Relaxed point defects in NaKCdTe2 (Cmc21)

Each is one defect in a periodic cell, named by the atoms that it adds and removes. Nearby atoms may have rearranged, and its site needn't be the most stable one. Unless it was free, the lattice is the bulk crystal's, which may come from another functional.

One interstitial H atom (Cd10HK10Na10Te20, charge +1), loosely relaxed in r2SCAN+rVV10:
51
Lattice="9.3462 0 -7.3658 2.3365 -9.4665 7.3658 -2.3365 -9.4665 -7.3658" pbc="T T T"
Na 7.067 -9.96 -11.084
Cd 4.674 -7.828 -9.907
Te 6.994 -6.369 -9.152
Te 4.666 -10.591 -9.052
K 7.016 -13.191 -9.04
Na 6.998 -9.026 -7.459
Na 2.33 -9.035 -7.438
Cd 0.023 -11.174 -6.178
Cd 4.679 -11.182 -6.209
Cd 9.346 -11.214 -6.207
Cd 7.009 -1.845 -5.779
Te 7.012 -17.947 -5.423
K 4.685 -15.236 -5.395
K 9.341 -15.243 -5.392
Te 2.35 -12.613 -5.44
Te 7.012 -12.581 -5.353
Te 4.663 -8.4 -5.361
K 2.301 -5.797 -5.394
K 6.985 -5.793 -5.446
Te 4.601 -3.191 -5.399
Te 9.4 -3.202 -5.378
Te 0.028 -8.409 -5.295
Te 9.35 -8.411 -5.35
Na 6.961 -9.865 -3.782
Na 2.355 -9.988 -3.743
Na 4.607 -0.488 -3.724
H 9.378 -11.388 -2.823
Cd 9.346 -7.595 -2.651
Cd 4.65 -7.795 -2.551
Cd 2.339 -17.254 -2.499
Cd 0.013 -7.793 -2.479
Te 4.693 -15.857 -1.772
Te 6.99 -6.358 -1.759
Te 0.013 -15.813 -1.73
K 2.357 -13.2 -1.716
K 6.972 -13.216 -1.669
Te 2.347 -6.371 -1.733
K 0.039 -3.763 -1.66
K 4.657 -3.73 -1.717
Te 0.012 -10.581 -1.627
Te 4.683 -10.576 -1.637
Te 2.296 -1.106 -1.632
Te 9.34 -10.416 -1.432
Na 2.35 -9.02 -0.078
Na 0.128 -18.403 -0.011
Na 6.869 -8.941 -0.032
Cd 4.637 -11.161 1.187
K 2.372 -5.786 1.935
Te 2.321 -12.584 2.027
Te 4.667 -8.384 2.053
Na 2.365 -9.873 3.601

One interstitial H atom (Cd10HK10Na10Te20, charge -1), relaxed in r2SCAN+rVV10:
51
Lattice="9.3462 0 -7.3658 2.3365 -9.4665 7.3658 -2.3365 -9.4665 -7.3658" pbc="T T T"
Na 7.054 -9.916 -11.095
Cd 4.638 -7.806 -9.84
K 7.064 -13.182 -9.089
Te 4.656 -10.596 -8.995
Te 6.889 -6.385 -8.953
Na 7.047 -9.021 -7.457
Na 2.327 -9.05 -7.435
Cd 9.311 -11.173 -6.338
Cd -0.003 -11.274 -6.224
Cd 4.68 -11.183 -6.166
Cd 7.016 -1.733 -6.177
K 4.698 -15.253 -5.387
K 9.451 -15.223 -5.351
Te 2.352 -12.632 -5.402
Te 7.023 -12.62 -5.432
Te 0.002 -8.54 -5.422
K 2.238 -5.757 -5.366
K 6.995 -5.8 -5.376
Te 4.663 -3.151 -5.421
Te 9.331 -3.185 -5.433
Te 7.037 -17.877 -5.3
Te 4.663 -8.404 -5.315
Te 9.344 -8.398 -5.314
H 0.019 -5.561 -3.901
Na 7.048 -9.977 -3.767
Na 2.276 -9.88 -3.713
Na 4.669 -0.517 -3.749
Cd 0.004 -7.108 -2.908
Cd 2.332 -17.305 -2.505
Cd 4.724 -7.798 -2.497
Cd 9.365 -7.81 -2.512
K -0.001 -3.785 -1.861
Te 0.014 -15.858 -1.738
Te 4.633 -15.844 -1.737
K 2.291 -13.154 -1.745
K 6.996 -13.211 -1.702
Te 4.717 -10.588 -1.694
Te -0.034 -10.516 -1.702
Te 7.062 -6.367 -1.724
K 4.698 -3.757 -1.689
Te 2.324 -1.168 -1.692
Te 9.356 -10.595 -1.626
Te 2.466 -6.424 -1.566
Na 0.006 -18.516 -0.075
Na 2.293 -9.1 -0.092
Na 7.044 -9.018 -0.06
Cd 4.71 -11.138 1.117
Te 2.338 -12.468 1.797
Te 4.708 -8.384 2.032
K 2.342 -5.808 1.982
Na 2.331 -9.948 3.579
